Relaxed structures: P42/nmc HfO2(001) on F-43m BN(100)

1 cell of HfO2(001) on 2 of BN(100), with [010] along [001]; the film is strained by +1.3% and +1.3% in the plane and −0.4% along its normal. The learned potential PET-MAD placed the film on the substrate, for up to three pairs of terminations. DFT then relaxed up to 6 Å on each side of the interface, with the rest of the substrate held and the rest of the film rigid, and the same atoms of each slab alone.

The interface (16 B, 7 Hf, 16 N and 14 O atoms), relaxed in r2SCAN+rVV10:
53
Lattice="2.5531 2.5531 0 -2.5531 2.5531 0 0 0 46.08" pbc="T T F"
N -0.002 3.834 6.955
B -0.996 3.83 7.909
B 0.99 3.831 7.909
N -1.277 2.553 8.734
N 1.275 2.553 8.734
B 0 0.021 9.658
B 0 2.533 9.659
N -0.001 1.276 10.549
N -0.001 3.83 10.539
B -1.276 1.276 11.448
B 1.276 1.276 11.448
N -1.277 2.553 12.351
N 1.277 2.553 12.351
B 0 0 13.253
B 0 2.553 13.253
N 0 1.276 14.156
N 0 3.83 14.156
B -1.276 1.276 15.059
B 1.276 1.276 15.059
N -1.277 2.553 15.961
N 1.277 2.553 15.961
B 0 0 16.864
B 0 2.553 16.864
N 0 1.276 17.767
N 0 3.83 17.765
B -1.281 1.283 18.667
B -1.273 3.824 18.667
N -1.277 2.553 19.577
N 1.276 2.553 19.559
B 0.042 2.531 20.476
B 2.51 2.577 20.474
O -0.001 3.83 21.265
N -0.001 1.275 21.448
Hf -1.284 2.529 22.752
O -0.009 3.813 23.793
O -0.015 1.26 24.232
Hf 1.262 2.541 25.284
O -0.034 3.796 26.322
O -0.036 1.241 26.816
Hf -1.304 2.527 27.851
O -0.024 3.801 28.874
O -0.023 1.248 29.393
Hf 1.249 2.525 30.418
O -0.023 3.806 31.441
O -0.024 1.252 31.961
Hf -1.304 2.527 32.984
O -0.018 3.797 33.978
O -0.02 1.248 34.601
Hf 1.242 2.535 35.581
O -0.009 3.834 36.535
O -0.003 1.29 37.296
Hf -1.285 2.561 38.204
O -0.011 3.842 39.129

The strained slab of P42/nmc HfO2(001) alone (7 Hf and 14 O atoms), relaxed in r2SCAN+rVV10:
21
Lattice="2.5531 2.5531 0 -2.5531 2.5531 0 0 0 30.72" pbc="T T F"
O -0.506 1.876 6.631
Hf -1.819 3.187 7.522
O -0.37 4.29 8.397
O -0.162 1.528 9.315
Hf 1.327 2.597 10.242
O 0.026 3.885 11.201
O 0.02 1.299 11.835
Hf -1.313 2.521 12.825
O -0.033 3.795 13.848
O -0.032 1.242 14.367
Hf 1.241 2.519 15.392
O -0.032 3.8 16.415
O -0.033 1.246 16.935
Hf -1.313 2.521 17.958
O -0.027 3.791 18.951
O -0.029 1.242 19.575
Hf 1.233 2.529 20.555
O -0.018 3.828 21.509
O -0.012 1.284 22.27
Hf -1.294 2.555 23.178
O -0.02 3.836 24.103
